Relaxed structures from a DFT study of a regular Si-O bond near the interface of HfO2/SiO2 on Si0.75Ge0.25(001) strained to Si

They can include metastable forms and reference structures, such as a clean host or a free molecule. Learned potentials proposed many of the starting structures, and made any amorphous part.

A reaction's end (FGe22H5Hf33O130Si100), relaxed in HSE06:
291
Lattice="10.8885 0 0 0 10.8885 0 1.0626 -0.3853 38.1647" pbc="T T T"
O 2.843 2.754 0.108
Si 4.046 3.85 0.239
O 8.313 8.13 0.157
Si 9.477 9.262 0.215
Si 1.596 1.737 0.341
Si 1.998 7.058 0.299
Si 4.067 9.386 0.291
Si 7.204 6.978 0.414
Si 7.496 1.794 0.505
Si 9.131 3.557 0.507
Si 0.244 8.13 1.51
Ge 2.826 0.049 1.558
Si 8.512 0.042 1.643
Si 5.673 2.766 1.625
Si 3.067 5.501 1.641
Ge 5.583 8.174 1.64
Ge 8.298 5.381 1.746
Ge 0.062 2.743 1.774
Si 4.293 1.367 2.949
Ge 1.553 4.206 2.998
Si 9.809 6.781 2.966
Si 1.515 9.512 2.979
Ge 7.016 9.607 2.976
Si 6.91 4.083 3.145
Si 4.331 6.795 3.116
Si 9.762 1.281 3.183
Ge 8.4 8.15 4.347
Si 5.61 0.033 4.378
Ge 2.927 2.729 4.357
Si 8.342 2.705 4.428
Si 0.197 5.498 4.437
Si 2.908 8.191 4.371
Si 5.645 5.464 4.52
Si 0.255 10.833 4.475
Si 1.584 1.359 5.803
Si 6.971 1.36 5.752
Si 4.252 4.097 5.785
Si 9.73 4.087 5.778
Si 1.562 6.846 5.753
Si 7.038 6.822 5.823
Si 4.282 9.539 5.768
Si 9.737 9.509 5.774
Ge 8.351 -0.006 7.131
Ge 5.606 2.709 7.142
Si 2.963 0.035 7.161
Si 0.205 2.724 7.154
Ge 2.899 5.473 7.157
Si 8.406 5.464 7.166
Ge 11.065 8.138 7.168
Si 5.653 8.186 7.16
Si 9.734 1.36 8.516
Si 1.536 4.095 8.542
Ge 6.996 4.111 8.536
Si 4.313 6.81 8.536
Ge 1.567 9.559 8.536
Si 4.287 1.362 8.583
Si 9.718 6.789 8.594
Si 7.003 9.527 8.555
Si 5.686 0.019 9.925
Si 11.031 -0.006 9.9
Ge 8.355 2.685 9.94
Si 2.94 2.785 9.892
Si 11.088 5.435 9.941
Si 5.624 5.46 9.932
Ge 2.96 8.165 9.946
Si 8.355 8.175 9.932
Si 1.543 1.388 11.121
Si 4.303 4.104 11.344
Si 9.696 4.1 11.275
Si 1.556 6.793 11.312
Si 6.975 6.822 11.27
Si 9.69 9.537 11.339
Si 4.371 9.552 11.278
Si 6.997 1.329 11.389
Ge 2.954 0.1 12.492
Ge 11.051 2.648 12.541
Si 5.653 2.72 12.744
Si 2.971 5.524 12.688
Ge 8.317 5.46 12.67
Ge 5.682 8.183 12.737
Si 11.087 8.166 12.658
Si 8.333 -0.038 12.79
Ge 1.566 4.059 13.878
Si 1.644 9.574 13.851
Si 9.734 6.828 14.042
Si 4.289 1.316 14.059
Si 9.753 1.313 14.062
Si 6.966 4.094 14.143
Si 4.229 6.902 14.165
Ge 7.04 9.503 14.343
Si 2.649 2.486 15.221
Si 10.906 5.201 15.208
Si 0.555 0.17 15.256
Si 8.688 2.969 15.314
Si 3.264 8.764 15.325
Si 5.819 5.747 15.435
Si 5.059 10.405 15.38
Si 8.253 7.792 15.602
O 1.58 1.35 15.716
O 9.799 4.099 15.764
O 7.051 6.73 15.852
H 0.769 5.816 16.32
O 3.07 3.269 16.576
O 8.14 2.228 16.655
O 11.183 10.247 16.694
H 5.284 -0.056 16.79
O 2.477 8.662 16.798
O 5.092 5.43 16.86
O 8.933 7.971 17.082
H 9.698 10.494 17.362
Si 1.294 9.355 17.673
F 8.846 10.63 17.734
O 6.495 3.611 18.017
Si 2.604 3.363 18.119
Si 7.851 2.738 18.161
O 1.084 3.956 18.232
O 10.088 5.891 18.185
Si 5.312 4.675 18.264
Si 9.804 7.47 18.356
O 11.22 8.259 18.356
O 9.24 3.46 18.635
O 2.686 1.894 18.757
O 3.834 4.211 18.776
Si 10.524 4.462 18.818
O 1.96 10.269 18.823
O 7.388 1.6 19.183
O 5.923 5.594 19.449
Si 2.06 0.751 19.691
O 9.026 7.728 19.78
O 11.444 1.255 20.053
O 6.639 10.108 20.139
Si 7.509 0.579 20.411
O 10.734 4.686 20.39
O 9.1 0.289 20.608
O 2.916 0.563 21.037
Si 6.369 5.203 20.959
Si 10.374 1.035 21.218
O 7.814 4.553 21.235
Si 9.194 7.987 21.375
Hf 5.989 8.816 21.455
O 5.27 4.175 21.595
O 6.364 6.671 21.665
O 7.059 1.211 21.822
O 3.237 5.766 21.832
O 10.356 8.947 21.756
Hf 9.7 4.464 21.99
O 4.147 8.236 22.044
O 10.026 2.417 22.069
O 9.313 6.579 22.23
O 7.847 8.564 22.185
O 2.85 3.149 22.333
O 1.552 7.713 22.309
Si 3.879 4.376 22.356
O 11.021 0.278 22.498
Si 3.011 7.196 22.533
O 5.398 10.267 22.747
Hf 3.132 1.037 22.947
O 11.268 4.81 23.312
Hf 0.687 9.239 23.286
Hf 7.566 6.639 23.481
O 2.581 9.962 23.451
Hf 6.569 0.85 23.699
O 4.883 1.945 23.747
O 1.575 1.823 23.879
O 3.83 4.609 24.01
O 6.462 5.014 23.988
Hf 10.426 1.546 24.114
O 8.844 4.867 24.104
O 8.398 1.988 24.176
O 3.34 7.216 24.206
O 5.872 7.61 24.211
Hf 1.835 3.833 24.335
Hf 4.435 9.193 24.29
O 11.451 7.831 24.818
Hf 10.414 6.036 24.888
O 8.715 7.441 24.942
O 10.631 10.613 24.897
O 6.209 10.152 25.063
O 3.702 0.335 25.23
Hf 7.49 3.612 25.179
Hf 5.033 5.921 25.152
O 10.997 3.067 25.42
O 1.365 5.487 25.616
O 6.566 1.678 25.7
Hf 4.529 2.191 25.875
O 2.704 3.009 26.052
O 5.575 4.011 26.094
Hf 2.145 7.317 26.169
O 3.698 8.774 26.189
O 6.689 6.267 26.493
O 3.744 6.027 26.669
O 8.6 9.765 26.685
O 9.777 5.996 26.765
Hf 6.816 -0.248 26.922
Hf 8.292 7.578 26.942
Hf 10.519 10.427 26.949
O 1.45 0.772 27.019
O 1.271 9.119 27.034
O 7.977 3.753 27.074
Hf 3.011 10.469 27.073
O 9.923 1.455 27.205
Hf 0.929 2.71 27.318
O 4.684 0.892 27.512
O 6.499 8.817 27.726
Hf 6.502 4.915 28.06
O 1.931 6.897 28.227
O 9.966 7.929 28.183
O 7.255 1.135 28.349
O 10.379 3.911 28.362
Hf 8.865 2.495 28.542
O 2.235 3.78 28.48
O 4.901 3.672 28.628
Hf 3.367 5.466 28.651
O 8.017 6.169 28.708
Hf 9.949 5.855 28.905
O 5.207 6.391 29.008
O 2.763 9.712 29.035
O 10.614 10.324 29.03
Hf 0.822 8.506 29.137
Hf 5.589 1.877 29.364
O 0.915 1.864 29.522
O 7.29 3.461 29.572
Hf 5.763 8.327 29.554
O 5.397 10.476 29.81
O 3.725 1.502 30.061
O 11.057 6.931 30.273
O 9.261 1.865 30.43
Hf 2.351 2.965 30.362
O 2.888 5.099 30.536
O 7.373 8.208 30.538
Hf 10.886 0.479 30.743
Hf 3.603 10.359 30.683
O 9.537 4.639 30.918
O 0.896 9.351 31.045
O 4.407 8.475 31.058
O 5.85 2.486 31.407
Hf 7.924 3.232 31.56
O 1.941 0.837 31.763
O 1.06 3.678 31.824
Si 10.579 4.485 32.13
Si 7.71 8.401 32.103
O 3.507 3.38 32.222
O 7.07 4.914 32.248
Hf 11.157 7.856 32.302
O 9.876 0.089 32.437
O 2.394 7.205 32.422
O 9.168 7.839 32.362
O 7.463 9.945 32.483
Hf 2.513 5.179 32.616
Si 4.825 2.59 32.675
O 7.812 1.698 32.797
O 11.238 5.802 32.775
O 6.505 7.583 32.919
O 3.211 9.832 32.862
O 4.245 1.112 33.041
Si 8.409 0.239 33.087
O 4.73 5.945 33.104
Hf 4.053 7.945 33.123
Si 2.739 0.465 33.151
O 9.774 3.573 33.239
Si 6.377 5.933 33.253
O 5.423 3.3 34.014
O 11.185 8.7 34.098
O 1.916 0.773 34.467
O 2.439 5.19 34.577
O 8.263 0.053 34.709
O 7.186 5.834 34.666
Si 9.983 3.417 34.897
O 3.418 7.598 34.98
O 11.508 2.869 35.243
O 8.796 2.482 35.43
O 9.626 4.891 35.44
O 9.263 7.445 35.413
O 3.484 2.515 35.499
Si 5.108 2.772 35.54
Si 10.757 8.119 35.53
Si 1.953 1.939 35.6
Si 8.485 6.044 35.627
Si 2.443 6.436 35.6
Si 7.805 1.224 35.72
O 6.195 1.55 35.665
O 11.827 6.966 35.887
O 5.439 3.757 36.798
O 10.811 9.186 36.785
O 1.865 1.24 37.056
O 2.847 5.861 37.069
O 7.866 5.975 37.125
O 8.112 0.763 37.227
H 5.782 9.575 37.251
H 10.685 3.605 37.352
O 4.01 7.911 37.986

A reaction's end (FGe22H5Hf33O130Si100), relaxed in HSE06:
291
Lattice="10.8885 0 0 0 10.8885 0 1.0626 -0.3853 38.1647" pbc="T T T"
O 2.794 2.817 0.105
O 8.257 8.19 0.142
Si 4.007 3.902 0.224
Si 9.435 9.307 0.199
Si 4.005 9.432 0.231
Si 1.561 1.785 0.344
Si 1.954 7.098 0.296
Si 7.165 7.022 0.396
Si 7.462 1.844 0.494
Si 9.09 3.611 0.471
Ge 2.791 0.097 1.522
Si 0.198 8.18 1.483
Si 8.481 0.099 1.621
Si 5.634 2.823 1.595
Si 3.037 5.558 1.625
Ge 5.526 8.231 1.58
Ge 10.902 2.806 1.744
Ge 8.263 5.433 1.717
Si 4.245 1.428 2.902
Si 9.758 6.843 2.927
Si 1.466 9.575 2.935
Ge 6.952 9.673 2.91
Ge 1.498 4.278 2.953
Si 6.862 4.148 3.107
Si 4.289 6.869 3.081
Si 9.716 1.35 3.152
Si 5.557 0.098 4.32
Ge 2.87 2.797 4.292
Ge 8.333 8.221 4.273
Si 2.856 8.261 4.322
Si 0.21 0.012 4.427
Si 8.29 2.773 4.384
Si 0.145 5.568 4.389
Si 5.6 5.537 4.472
Si 1.531 1.441 5.739
Si 6.909 1.428 5.688
Si 4.189 4.169 5.71
Si 9.673 4.165 5.719
Si 1.502 6.923 5.692
Si 4.223 9.618 5.705
Si 9.663 9.582 5.691
Si 6.986 6.908 5.759
Si 2.905 0.121 7.086
Ge 8.291 0.067 7.054
Ge 5.535 2.779 7.06
Si 11.039 2.807 7.083
Ge 2.839 5.546 7.079
Si 8.35 5.553 7.091
Ge 10.981 8.214 7.079
Si 5.595 8.269 7.086
Si 9.662 1.451 8.422
Ge 6.913 4.209 8.422
Si 4.243 6.896 8.44
Ge 1.467 9.661 8.416
Si 4.216 1.449 8.511
Si 1.476 4.182 8.469
Si 9.657 6.871 8.523
Si 6.936 9.614 8.476
Si 5.618 0.111 9.84
Si 10.964 0.1 9.801
Ge 8.28 2.801 9.807
Si 2.876 2.878 9.821
Si 5.542 5.536 9.829
Ge 2.849 8.257 9.792
Si 8.284 8.259 9.843
Si 11.035 5.526 9.865
Si 1.464 1.493 11.039
Si 4.23 9.637 11.113
Si 9.628 4.179 11.16
Si 1.509 6.9 11.217
Si 6.897 6.884 11.151
Si 9.625 9.639 11.214
Si 6.921 1.484 11.256
Si 4.227 4.208 11.272
Ge 2.881 0.198 12.384
Ge 10.965 2.75 12.46
Ge 8.25 5.526 12.549
Ge 5.478 8.205 12.514
Si 11.035 8.284 12.531
Si 8.27 0.124 12.596
Si 2.903 5.631 12.623
Si 5.591 2.844 12.669
Si 1.57 9.69 13.749
Ge 1.438 4.216 13.797
Si 4.183 1.455 13.948
Si 9.662 6.936 13.867
Ge 6.778 9.686 13.898
Si 9.675 1.399 13.969
Si 6.931 4.196 14.084
Si 4.183 6.964 14.135
Si 8.034 8.099 15.044
Si 2.554 2.645 15.109
Si 0.488 0.288 15.173
Si 10.773 5.343 15.158
Si 3.19 8.857 15.205
Si 4.96 10.52 15.214
Si 8.632 3.035 15.257
Si 5.87 5.876 15.414
O 1.481 1.516 15.593
O 9.699 4.208 15.699
O 7.033 7.002 15.718
H 0.599 5.96 16.291
F 8.694 8.936 16.257
O 3.038 3.429 16.448
H 5.36 -0.013 16.605
O 8.168 2.24 16.608
O 11.164 10.378 16.582
O 2.421 8.735 16.671
O 5.366 5.436 16.899
Si 1.208 9.427 17.517
H 8.241 8.374 17.815
Si 2.668 3.4 18.021
O 11.121 8.297 18.095
Si 7.965 2.665 18.158
O 6.558 3.47 18.173
O 1.17 3.99 18.273
Si 5.449 4.633 18.296
O 10.226 5.897 18.367
O 2.714 1.871 18.509
O 9.323 3.451 18.59
O 8.45 7.837 18.581
O 3.933 4.183 18.693
O 1.876 10.275 18.718
Si 9.988 7.426 18.827
Si 10.607 4.421 18.891
O 7.715 1.409 19.122
Si 2.087 0.78 19.505
O 6.03 5.533 19.518
O 0.626 1.347 19.98
O 6.833 10.007 20.142
Si 7.703 0.455 20.429
O 10.149 7.615 20.417
O 10.738 4.511 20.485
O 9.298 0.152 20.723
O 3.033 0.609 20.791
Si 6.307 5.183 21.076
Si 10.579 0.98 21.232
Hf 6.013 8.658 21.342
O 7.823 4.788 21.525
O 4.081 8.227 21.494
O 5.221 4.08 21.585
O 7.16 1.154 21.781
O 3.162 5.775 21.792
Si 9.503 7.892 21.837
O 6.041 6.553 21.874
O 7.888 8.063 21.98
O 10.116 2.294 22.139
Hf 9.765 4.358 22.125
O 2.806 3.162 22.273
Si 3.818 4.401 22.316
Si 3.06 7.304 22.343
O 1.567 7.863 22.25
O 11.493 0.27 22.383
Hf 3.021 1.063 22.7
O 9.65 6.483 22.688
O 10.048 9.107 22.666
O 5.681 9.956 22.774
O 11.313 4.653 23.38
O 2.876 10.023 23.44
Hf 7.564 6.466 23.474
Hf 0.911 9.278 23.488
Hf 6.62 0.735 23.649
O 4.798 1.645 23.685
O 1.679 1.818 23.967
O 3.837 4.594 23.978
O 3.458 7.339 24.003
O 6.474 4.857 24.059
Hf 10.529 1.536 24.174
O 8.464 1.85 24.218
O 8.882 4.692 24.205
Hf 1.915 3.805 24.433
O 5.961 7.491 24.35
Hf 4.551 9.193 24.455
Hf 10.427 6.019 24.854
O 11.554 7.808 24.91
O 10.836 -0.247 24.967
O 8.68 7.314 24.98
O 6.351 10.086 25.093
Hf 7.515 3.486 25.248
Hf 5.081 5.833 25.195
O 3.865 0.112 25.502
O 11.043 2.968 25.507
O 6.558 1.599 25.648
O 1.381 5.444 25.626
Hf 4.533 2.046 25.885
O 2.756 2.952 26.122
O 5.582 3.893 26.164
Hf 2.168 7.235 26.28
O 3.736 8.621 26.295
O 6.702 6.177 26.567
O 3.743 5.924 26.684
O 8.707 9.687 26.691
O 9.827 5.96 26.773
Hf 6.959 10.584 26.936
Hf 8.333 7.48 26.96
Hf 10.605 10.37 27.019
O 1.552 0.693 27.144
O 8.004 3.668 27.137
O 1.339 9.057 27.144
Hf 3.087 10.356 27.243
O 9.98 1.378 27.284
Hf 0.985 2.624 27.398
O 4.703 0.955 27.637
O 6.553 8.806 27.76
Hf 6.541 4.85 28.119
O 10.01 7.863 28.235
O 1.941 6.804 28.293
O 7.302 1.089 28.366
O 10.425 3.851 28.394
O 2.273 3.71 28.542
Hf 8.917 2.44 28.604
Hf 3.429 5.386 28.709
O 8.068 6.094 28.743
O 4.921 3.69 28.752
Hf 10.001 5.796 28.926
O 5.235 6.377 29.04
O 10.65 10.264 29.085
Hf 0.841 8.436 29.22
O 2.809 9.599 29.189
Hf 5.615 1.837 29.386
O 0.927 1.807 29.583
O 7.318 3.383 29.617
Hf 5.798 8.296 29.586
O 5.445 10.441 29.854
O 3.758 1.454 30.136
O 11.078 6.856 30.334
Hf 2.37 2.904 30.418
O 9.278 1.802 30.494
O 2.899 5.051 30.584
O 7.407 8.152 30.568
Hf 10.9 0.417 30.811
Hf 3.684 10.328 30.782
O 9.55 4.582 30.93
O 4.489 8.446 31.138
O 11.735 9.291 31.118
O 5.861 2.445 31.447
Hf 7.931 3.176 31.606
O 1.949 0.774 31.811
O 1.064 3.622 31.865
Si 10.582 4.432 32.147
Si 7.715 8.341 32.139
O 3.5 3.325 32.273
O 7.073 4.871 32.259
O 9.163 7.765 32.42
Hf 11.148 7.788 32.351
O 9.879 0.051 32.505
O 2.402 7.158 32.45
O 7.472 9.886 32.517
Si 4.829 2.541 32.7
Hf 2.511 5.131 32.653
O 7.797 1.643 32.841
O 11.238 5.737 32.82
O 6.502 7.529 32.947
O 3.224 9.78 32.921
Si 8.402 0.188 33.13
O 4.253 1.057 33.069
O 4.727 5.888 33.138
Si 2.742 0.412 33.2
O 9.746 3.529 33.246
Hf 4.065 7.888 33.16
Si 6.375 5.879 33.269
O 5.426 3.27 34.029
O 11.191 8.682 34.118
O 1.911 0.734 34.505
O 2.422 5.16 34.616
O 7.181 5.785 34.68
O 8.23 0.011 34.752
Si 9.958 3.388 34.903
O 3.413 7.563 35.015
O 11.486 2.845 35.235
O 8.77 2.458 35.44
O 9.616 4.866 35.441
O 9.257 7.425 35.417
O 3.464 2.503 35.5
Si 10.745 8.11 35.544
Si 1.933 1.93 35.605
Si 5.087 2.765 35.55
Si 8.48 6.023 35.628
Si 2.423 6.414 35.625
Si 7.772 1.204 35.734
O 6.163 1.536 35.697
O 11.812 6.959 35.92
O 5.412 3.78 36.784
O 10.786 9.206 36.771
O 1.83 1.254 37.068
O 2.819 5.847 37.099
O 7.851 5.977 37.122
O 8.078 0.76 37.245
H 5.704 9.616 37.181
H 10.655 3.659 37.321
O 3.935 7.962 37.952
